Relaxed structures from a DFT study of the ligand transfer F* + Al(CH3)3 → CH3* + AlF(CH3)2, which hands CH3 to a top Y atom (originally bonded to 8 F) on YF3(010)

They can include metastable forms and reference structures, such as a clean host or a free molecule. Learned potentials proposed many of the starting structures, and made any amorphous part.

A slab (CF107H3Y36), relaxed in r2SCAN+rVV10 with the first 36 atoms held:
147
Lattice="13.0249 0 0 4.3416 12.7437 0 0 0 27.5" pbc="T T F"
F 1.567 1.014 6
F 5.909 1.014 6
F 10.25 1.014 6
F 4.946 4.2 6
F 9.287 4.2 6
F 13.629 4.2 6
F 5.909 7.386 6
F 10.25 7.386 6
F 14.592 7.386 6
F 4.946 10.572 6
F 9.287 10.572 6
F 13.629 10.572 6
F 3.89 0.137 7.216
F 8.231 0.137 7.216
F 12.573 0.137 7.216
F 2.623 3.323 7.216
F 6.965 3.323 7.216
F 11.306 3.323 7.216
F 3.889 6.509 7.216
F 8.231 6.509 7.216
F 12.573 6.509 7.216
F 6.965 9.695 7.216
F 11.306 9.695 7.216
F 15.648 9.695 7.216
Y 4.694 2.387 7.258
Y 9.035 2.386 7.258
Y 13.377 2.387 7.258
Y 6.161 5.572 7.258
Y 10.502 5.572 7.258
Y 14.844 5.572 7.258
Y 4.694 8.758 7.258
Y 9.035 8.758 7.258
Y 13.377 8.758 7.258
Y 6.161 11.944 7.258
Y 10.502 11.944 7.258
Y 14.844 11.944 7.258
F 1.619 1.057 8.572
F 5.961 1.058 8.572
F 10.302 1.057 8.572
F 4.893 4.244 8.571
F 9.235 4.243 8.573
F 13.577 4.243 8.571
F 5.961 7.429 8.571
F 10.302 7.428 8.572
F 14.644 7.428 8.572
F 4.893 10.615 8.571
F 9.235 10.615 8.571
F 13.576 10.615 8.572
F 3.82 2.142 9.391
F 8.162 2.143 9.39
F 12.501 2.142 9.392
F 2.692 5.327 9.391
F 7.034 5.327 9.39
F 11.376 5.327 9.389
F 3.82 8.512 9.391
F 8.162 8.514 9.39
F 12.503 8.512 9.391
F 7.034 11.7 9.391
F 11.375 11.7 9.391
F 15.718 11.699 9.39
Y 2.463 0.832 10.685
Y 6.805 0.834 10.685
Y 11.145 0.83 10.686
F 1.794 3.046 10.686
F 6.135 3.047 10.685
F 10.475 3.047 10.692
Y 4.05 4.018 10.685
Y 8.393 4.019 10.687
Y 12.733 4.018 10.685
F 4.718 6.232 10.686
F 9.059 6.231 10.687
F 13.4 6.231 10.688
Y 2.461 7.203 10.686
Y 6.804 7.205 10.684
Y 11.145 7.202 10.687
F 6.136 9.418 10.684
F 10.479 9.419 10.685
F 14.819 9.417 10.684
Y 4.051 10.389 10.685
Y 8.394 10.391 10.685
Y 12.734 10.389 10.685
F 4.719 12.604 10.686
F 9.061 12.605 10.685
F 13.402 12.604 10.684
F 3.821 2.142 11.98
F 8.165 2.146 11.975
F 12.503 2.141 11.98
F 2.69 5.325 11.98
F 7.032 5.327 11.976
F 11.368 5.318 11.975
F 3.82 8.513 11.979
F 8.162 8.516 11.977
F 12.505 8.512 11.978
F 7.034 11.699 11.979
F 11.378 11.701 11.979
F 15.717 11.696 11.977
F 1.622 1.058 12.8
F 5.964 1.059 12.8
F 10.308 1.054 12.798
F 4.893 4.242 12.799
F 9.22 4.249 12.828
F 13.573 4.24 12.8
F 5.96 7.43 12.797
F 10.305 7.43 12.796
F 14.645 7.427 12.8
F 4.894 10.612 12.799
F 9.237 10.619 12.797
F 13.577 10.613 12.798
F 12.577 0.132 14.148
Y 4.695 2.386 14.113
Y 9.044 2.392 14.113
Y 13.375 2.382 14.11
Y 6.162 5.572 14.106
Y 10.499 5.564 14.115
Y 14.84 5.571 14.114
F 8.231 6.518 14.145
Y 4.694 8.756 14.112
Y 9.039 8.76 14.108
Y 13.376 8.756 14.113
Y 6.162 11.942 14.112
Y 10.507 11.946 14.113
Y 14.845 11.941 14.111
F 3.89 0.14 14.155
F 8.235 0.134 14.16
F 2.623 3.324 14.159
F 6.97 3.322 14.152
F 11.289 3.322 14.158
F 3.888 6.508 14.154
F 12.574 6.503 14.154
F 6.966 9.695 14.154
F 11.309 9.698 14.152
F 15.649 9.69 14.154
F 1.564 1.014 15.371
F 5.91 1.016 15.373
F 10.266 1.005 15.37
F 4.955 4.2 15.373
F 13.62 4.194 15.37
F 5.91 7.381 15.37
F 10.249 7.392 15.369
F 14.589 7.382 15.373
F 4.946 10.57 15.37
F 9.291 10.574 15.369
F 13.632 10.567 15.371
C 9.241 4.222 15.92
H 8.318 4.74 16.211
H 9.196 3.266 16.475
H 10.025 4.737 16.508
